Relaxed structures from a DFT study of interstitial F in amorphous In-Ga-Zn oxide (In:Ga:Zn = 1:1:2)

They can include metastable forms and reference structures, such as a clean host or a free molecule. Learned potentials proposed many of the starting structures, and made any amorphous part.

A periodic cell (FGa18In18O90Zn36, charge -1), relaxed in r2SCAN:
163
Lattice="12.6079 0 0 0 12.6079 0 0 0 12.6079" pbc="T T T"
Zn 7.982 3.699 0.028
O 9.859 0.071 0.099
O 1.662 6.189 0.082
Zn 9.142 10.874 0.077
O 3.294 11.917 0.112
O 10.9 9.553 0.165
O 5.119 9.817 0.162
Zn 5.357 11.951 0.207
O 11.553 6.795 0.291
O 8.146 9.254 0.393
O 1.443 9.956 0.405
In 9.61 7.614 0.624
O 2.515 3.186 0.779
O 7.249 11.932 0.79
Zn 11.688 0.364 0.927
O 7.801 5.651 0.941
In 2.564 1.03 0.972
Ga 6.189 6.495 0.974
Ga 12.407 9.769 1.21
Ga 8.474 0.623 1.321
Zn 3.021 6.737 1.3
Zn 3.446 10.186 1.273
Ga 0.281 6.294 1.43
O 8.09 2.391 1.496
Ga 10.78 3.788 1.464
O 12.538 4.463 1.476
O 4.601 5.694 1.547
Zn 6.691 10.023 1.518
O 4.57 1.437 1.664
In 4.598 3.584 1.738
O 11.393 2.074 1.829
O 12.07 11.371 2.048
O 6.215 7.874 2.219
O 3.292 8.444 2.308
O 12.485 8.428 2.468
In 1.028 3.134 2.647
O 9.577 7.913 2.649
O 4.722 11.118 2.643
O 1.42 1.087 2.746
O 9.917 4.742 2.728
O 9.398 0.154 2.85
Zn 8.03 4.971 2.781
O 1.602 6.324 2.767
Ga 4.909 0.292 3.127
O 6.234 3.907 3.19
Ga 4.701 7.749 3.32
Zn 7.351 2.287 3.351
O 3.014 3.547 3.424
Zn 1.595 8.251 3.401
O 7.353 10.229 3.416
O 6.601 0.582 3.724
In 7.769 8.235 3.748
In 10.568 1.685 3.758
Ga 10.983 8.225 3.802
Ga 12.168 11.233 3.873
Zn 8.14 11.914 4.011
O 12.102 3.338 4.137
Zn 2.602 5.313 4.103
Zn 11.009 5.016 4.252
O 7.525 6.186 4.296
O 3.634 0.583 4.442
O 4.242 6.319 4.42
Zn 5.612 10.585 4.424
Ga 1.761 0.384 4.471
O 8.878 2.656 4.461
O 11.788 6.751 4.527
O 1.336 11.192 4.505
O 11.825 0.25 4.639
O 11.206 9.871 4.639
O 5.408 8.679 4.732
Zn 3.538 2.412 5.045
In 5.875 4.943 5.017
O 9.241 8.204 5.292
O 1.812 8.355 5.271
O 1.484 4.949 5.734
O 1.632 1.821 5.768
O 8.952 11.772 5.8
In 8.846 6.323 6.047
In 0.061 3.2 6.102
O 4.57 3.624 6.062
O 10.256 4.794 6.066
In 0.639 6.853 6.06
Zn 9.763 9.96 6.063
Zn 1.863 10.144 6.144
O 5.75 11.575 6.053
Zn 10.732 12.576 6.255
In 4.4 7.93 6.444
O 10.828 1.912 6.499
In 8.869 3.074 6.48
O 7.386 4.792 6.634
F 5.091 5.921 6.807
Zn 7.325 12.519 6.766
Zn 3.16 4.875 6.929
O 3.719 9.836 6.911
Ga 4.241 11.864 7.076
O 7.346 1.796 7.179
O 4.179 1.125 7.316
O 2.198 11.935 7.272
Zn 5.56 2.445 7.441
O 2.805 6.83 7.534
O 6.344 7.979 7.474
O 11.823 6.942 7.569
O 11.155 11.354 7.712
In 2.224 1.449 7.899
O 9.267 9.49 7.928
O 12.242 3.742 8.045
Zn 10.758 5.106 8.056
O 1.184 9.544 8.129
Zn 7.235 9.483 8.071
O 9.017 6.501 8.223
O 2.508 3.659 8.301
In 6.813 6.085 8.296
O 7.583 11.378 8.414
O 9.446 3.447 8.518
Zn 10.295 7.982 8.475
In 10.992 1.916 8.621
Zn 0.49 7.903 8.745
In 0.42 11.474 8.706
O 0.355 0.999 8.813
Ga 9.488 11.267 8.783
O 4.601 11.441 8.908
In 3.14 9.911 8.955
O 9.629 0.445 9.244
Zn 0.957 4.502 9.193
O 5.667 2.922 9.417
Zn 7.756 3.101 9.381
O 5.081 5.851 9.389
In 3.167 6.531 9.652
Zn 3.784 3.231 9.772
O 1.085 6.372 9.833
Zn 6.327 11.531 9.839
O 11.577 8.323 9.979
O 10.999 5.299 10.123
O 2.711 1.644 10.174
O 7.403 5.016 10.152
O 6.485 9.491 10.2
O 2.228 11.377 10.17
Zn 3.75 0.039 10.321
Zn 9.119 5.799 10.337
O 3.664 8.455 10.342
O 9.462 10.463 10.549
Zn 0.735 1.619 10.744
O 12.369 11.113 10.744
O 11.272 2.066 10.753
O 3.44 4.777 10.99
Ga 5.642 5.132 11.002
Zn 8.117 8.974 10.999
Ga 11.15 9.801 10.958
O 5.564 0.213 11.085
Zn 9.52 1.059 11.062
O 0.637 3.752 11.092
Zn 12.089 6.715 11.058
Zn 6.085 2.047 11.225
O 8.024 2.294 11.165
Ga 11.321 3.827 11.18
O 9.191 7.447 11.218
Ga 5.232 8.687 11.32
Ga 1.395 11.357 11.805
O 5.69 6.927 11.855
Ga 2.013 4.455 12.132
O 5.798 3.759 12.309
O 0.797 0.487 12.41
O 10.033 4.076 12.447

A periodic cell (FGa18In18O90Zn36, charge -1), relaxed in HSE06:
163
Lattice="12.6079 0 0 0 12.6079 0 0 0 12.6079" pbc="T T T"
Zn 7.946 3.681 0.044
Zn 9.166 10.919 0.044
O 9.856 0.107 0.101
O 1.704 6.124 0.069
O 3.3 11.922 0.139
O 10.956 9.59 0.152
O 5.138 9.816 0.178
Zn 5.351 11.956 0.184
O 11.627 6.839 0.296
O 8.203 9.3 0.414
O 1.465 9.981 0.412
In 9.736 7.744 0.629
O 2.535 3.151 0.753
O 7.236 11.945 0.789
Zn 11.698 0.379 0.92
O 7.714 5.534 0.947
In 2.571 1.023 0.993
Ga 6.16 6.45 0.985
Ga 12.443 9.828 1.223
Ga 8.464 0.622 1.327
Zn 3.017 6.735 1.31
Zn 3.469 10.188 1.304
O 12.533 4.395 1.444
Ga 0.319 6.19 1.37
O 8.094 2.383 1.516
Ga 10.755 3.76 1.456
O 4.568 5.647 1.511
Zn 6.719 10.04 1.512
O 4.559 1.432 1.7
In 4.583 3.562 1.737
O 11.378 2.063 1.855
O 12.07 11.413 2.061
O 6.205 7.821 2.235
O 3.3 8.424 2.325
O 12.477 8.566 2.533
O 9.589 7.926 2.645
In 0.983 3.088 2.652
O 9.911 4.736 2.703
O 4.685 11.117 2.692
O 1.424 1.069 2.755
Zn 8.018 4.929 2.779
O 1.548 6.346 2.75
O 9.375 0.141 2.851
Ga 4.899 0.286 3.156
O 6.196 3.859 3.209
Ga 4.697 7.719 3.346
Zn 7.341 2.259 3.374
O 2.944 3.547 3.398
Zn 1.591 8.269 3.395
O 7.326 10.184 3.421
O 6.596 0.552 3.729
In 7.772 8.195 3.719
In 10.542 1.665 3.761
Ga 11.003 8.266 3.777
Ga 12.147 11.238 3.885
Zn 8.126 11.877 3.999
O 12.09 3.336 4.147
Zn 2.564 5.317 4.077
Zn 10.97 4.998 4.242
O 7.524 6.155 4.287
O 4.239 6.249 4.358
Zn 5.588 10.544 4.436
Ga 1.769 0.378 4.485
O 3.627 0.611 4.461
O 8.886 2.667 4.456
O 11.714 6.756 4.506
O 1.305 11.205 4.533
O 11.784 0.249 4.644
O 11.157 9.892 4.651
O 5.37 8.641 4.769
Zn 3.495 2.457 5.014
In 5.867 4.93 5.004
O 9.155 8.199 5.31
O 1.719 8.354 5.276
O 1.462 4.978 5.728
O 1.611 1.828 5.769
O 8.935 11.76 5.796
In 8.828 6.315 6.044
In 0.558 6.844 6.002
In 0.042 3.197 6.102
O 4.551 3.635 6.051
O 10.234 4.799 6.063
Zn 9.705 9.944 6.052
O 5.718 11.563 6.051
Zn 1.843 10.125 6.162
Zn 10.711 12.57 6.264
O 10.82 1.912 6.513
In 8.865 3.067 6.477
In 4.459 7.964 6.537
O 7.384 4.793 6.638
F 5.126 5.946 6.765
Zn 7.307 12.499 6.753
Zn 3.154 4.918 6.914
O 3.695 9.836 6.93
O 7.336 1.785 7.093
Ga 4.226 11.863 7.085
O 2.196 11.949 7.276
O 4.181 1.115 7.369
Zn 5.566 2.436 7.405
O 6.363 7.977 7.542
O 2.876 6.857 7.561
O 11.835 6.95 7.563
O 11.167 11.39 7.744
In 2.223 1.467 7.882
O 9.296 9.501 7.942
O 12.233 3.753 8.032
Zn 10.726 5.094 8.063
Zn 7.284 9.472 8.112
O 9.024 6.498 8.223
O 1.186 9.567 8.159
O 2.504 3.672 8.266
In 6.833 6.068 8.304
O 7.602 11.38 8.421
O 9.44 3.435 8.508
Zn 10.311 7.976 8.464
In 10.996 1.915 8.619
Zn 0.504 7.904 8.728
In 0.436 11.499 8.707
O 0.367 1.016 8.802
Ga 9.504 11.285 8.791
O 4.609 11.414 8.901
In 3.132 9.916 8.974
Zn 0.962 4.514 9.171
O 9.631 0.461 9.252
O 5.696 2.929 9.38
Zn 7.766 3.14 9.406
O 5.106 5.847 9.387
Zn 3.806 3.248 9.709
In 3.199 6.541 9.654
O 1.118 6.384 9.818
Zn 6.329 11.513 9.833
O 11.589 8.329 9.978
O 2.728 1.666 10.138
O 11.011 5.304 10.135
O 7.418 5.041 10.171
O 6.513 9.486 10.236
O 2.255 11.396 10.175
Zn 3.77 0.068 10.255
O 3.688 8.462 10.341
Zn 9.135 5.811 10.4
O 9.496 10.471 10.554
Zn 0.759 1.626 10.731
O 11.288 2.077 10.735
O 12.411 11.121 10.738
O 3.457 4.773 10.946
Ga 11.191 9.819 10.939
Ga 5.646 5.131 11.005
Zn 12.12 6.723 11.038
Zn 8.147 8.982 11.034
O 5.564 0.211 11.065
Zn 9.528 1.099 11.062
O 0.656 3.752 11.071
Zn 6.078 2.047 11.189
O 8.015 2.304 11.173
Ga 11.347 3.829 11.175
O 9.212 7.453 11.282
Ga 5.245 8.685 11.336
Ga 1.437 11.377 11.81
O 5.683 6.923 11.868
Ga 2.063 4.406 12.096
O 5.752 3.731 12.277
O 0.819 0.499 12.407
O 10.05 4.057 12.431
